Relaxed surfaces of ZnInTeSb (Cc)

Miller indices refer to the conventional cell with roughly a = 8.9 Å, b = 8.9 Å, c = 7.8 Å, beta = 125.3°. A slab's termination, or an adsorbate's site, needn't be the most stable one. Unless it was free, the lattice is the bulk crystal's, which may come from another functional.

A (010) slab (6 In, 6 Sb, 6 Te and 6 Zn atoms), relaxed in r2SCAN+rVV10:
24
Lattice="7.7405 0 0 -2.6202 7.2944 0 0 0 25.7866" pbc="T T F"
Sb 6.493 0.812 6.89
Te 1.315 4.617 7.226
In -1.125 3.389 7.92
Zn 1.664 7.144 7.863
In 5.028 7.286 9.308
Te 2.581 1.064 9.478
Zn 2.459 3.793 9.472
Sb 4.942 4.542 9.791
Sb 1.126 4.517 11.616
Te 6.446 1.052 11.758
Zn 6.378 3.772 11.85
In 1.153 7.29 11.896
Zn 7.688 0.124 13.937
In 2.463 3.643 13.891
Te 5.136 4.7 14.029
Sb 2.436 0.87 14.17
Sb 6.252 0.895 15.996
Zn 3.769 0.146 16.315
Te 1.271 4.711 16.308
In 6.338 3.638 16.478
Zn 2.974 3.496 17.923
In -2.435 7.037 17.867
Te 2.625 0.97 18.561
Sb 5.183 4.459 18.897

A (010) slab (6 In, 6 Sb, 6 Te and 6 Zn atoms), relaxed in r2SCAN+rVV10:
24
Lattice="7.7405 0 0 -2.6202 7.2944 0 0 0 25.6814" pbc="T T F"
Sb 2.623 0.673 6.893
Te 5.194 4.679 7.167
In 2.838 3.256 7.762
Zn -2.273 7.261 7.858
Zn 3.76 0.18 9.212
Sb 6.278 0.899 9.428
In 6.347 3.675 9.582
Te 1.263 4.747 9.574
Te 2.54 1.039 11.535
In 7.583 0.018 11.731
Zn 2.534 3.736 11.763
Sb 5.011 4.528 11.877
Sb 1.141 4.528 13.805
Zn -1.336 3.736 13.918
In 3.713 0.018 13.951
Te 6.41 1.039 14.147
In 2.476 3.675 16.1
Te 5.133 4.747 16.108
Sb 2.408 0.899 16.253
Zn 7.631 0.18 16.47
Zn 1.597 7.261 17.823
In -1.032 3.256 17.919
Te 1.324 4.679 18.514
Sb 6.493 0.673 18.788

A (20-1) slab (6 In, 6 Sb, 6 Te and 6 Zn atoms), relaxed in r2SCAN+rVV10 with the first 8 atoms held:
24
Lattice="7.7458 0 0 -2.618 7.29 0 0 0 25.6952" pbc="T T F"
Sb 4.414 3.519 11.626
In -0.721 4.471 11.67
Te 1.979 0.052 11.841
Zn 4.523 0.923 11.795
Sb 5.896 0.126 13.854
In 3.265 4.636 13.898
Zn 0.63 0.901 14.023
Te 0.59 3.589 14.069
Sb -0.949 7.266 6.915
Te 4.478 3.788 7.189
In 4.037 1.106 7.787
Zn -0.939 4.838 7.837
In 0.72 0.964 9.386
Sb 0.755 3.751 9.422
Zn 3.269 4.465 9.481
Te 3.18 7.178 9.62
Sb -0.735 7.102 16.031
In 4.464 0.832 16.15
Te 4.553 3.702 16.289
Zn -0.551 4.503 16.434
In 0.446 1.285 17.865
Zn 2.702 4.741 17.879
Te 3.118 7.281 18.544
Sb 0.454 3.872 18.766

A (22-3) slab (10 In, 10 Sb, 10 Te and 10 Zn atoms), relaxed in r2SCAN+rVV10 with the first 8 atoms held:
40
Lattice="6.3021 0 0 0.0117 17.8811 0 0 0 23.4916" pbc="T T F"
Sb 3.908 5.164 11.636
In 2.346 16.295 11.688
Sb 4.121 0.541 11.789
In 2.479 2.784 11.788
Zn 2.332 7.231 11.804
Te 3.819 9.487 11.789
Zn 2.315 11.715 11.789
Te 3.917 13.89 11.856
Sb 4.106 9.624 6.904
Sb 4.281 5.016 6.996
Te 4.064 0.428 7.204
Te 3.988 13.958 7.152
In 2.862 7.301 7.758
Zn 2.794 11.684 7.792
In 2.832 2.842 7.855
Zn 2.769 16.124 7.888
Zn 5.338 5.024 9.435
In 5.456 9.59 9.365
Sb 0.73 16.326 9.416
Zn 5.411 0.49 9.514
In 5.598 13.942 9.486
Te 0.608 2.776 9.57
Te 0.729 7.163 9.628
Sb 0.945 11.709 9.574
Sb 0.692 11.906 13.836
In 5.462 5.067 13.965
Sb 0.9 7.236 13.97
Te 0.669 16.22 14.014
Te 0.758 2.687 14.071
In 5.616 9.502 14.065
Zn 5.309 0.545 14.158
Zn 5.417 13.986 14.173
Zn 2.85 2.736 15.692
Zn 2.788 7.229 15.683
In 2.723 11.895 15.686
In 2.919 16.287 15.801
Te 3.986 5.03 16.379
Te 3.996 9.439 16.415
Sb 4.208 0.729 16.525
Sb 4.291 13.982 16.563

A (221) slab (10 In, 10 Sb, 10 Te and 10 Zn atoms), relaxed in r2SCAN+rVV10 with the first 8 atoms held:
40
Lattice="6.3021 0 0 0.0137 17.8633 0 0 0 23.4966" pbc="T T F"
Sb 3.908 1.573 11.64
In 5.491 3.857 11.686
Te 3.82 6.191 11.789
In 5.636 8.423 11.786
Zn 5.49 12.904 11.81
Sb 4.134 15.122 11.793
Zn 5.473 17.356 11.795
Te 3.918 10.723 11.856
Sb 3.816 10.679 6.91
Sb 3.716 14.966 6.926
Te 3.756 1.764 7.171
Te 3.759 6.335 7.196
Zn 5.067 8.615 7.805
Zn 4.997 12.809 7.751
In 5.173 4.1 7.924
In 5.038 17.189 7.852
In 2.416 10.565 9.299
Sb 0.766 8.312 9.407
Zn 2.396 1.761 9.516
Zn 2.369 6.268 9.486
In 2.538 15.023 9.488
Sb 1.051 3.99 9.577
Te 0.652 12.868 9.555
Te 0.86 17.421 9.666
Sb 0.898 12.719 13.806
In 2.345 15.098 13.937
Sb 1 8.362 14.027
Te 0.692 17.406 13.983
In 2.568 1.791 14.122
Te 0.734 4.03 14.079
Zn 2.369 10.574 14.098
Zn 2.436 6.158 14.219
In 5.156 12.851 15.614
In 5.122 8.095 15.698
Zn 5.008 17.521 15.714
Zn 4.959 3.898 15.792
Te 3.763 10.581 16.386
Te 3.839 15.195 16.392
Sb 3.776 1.712 16.614
Sb 3.618 5.988 16.552
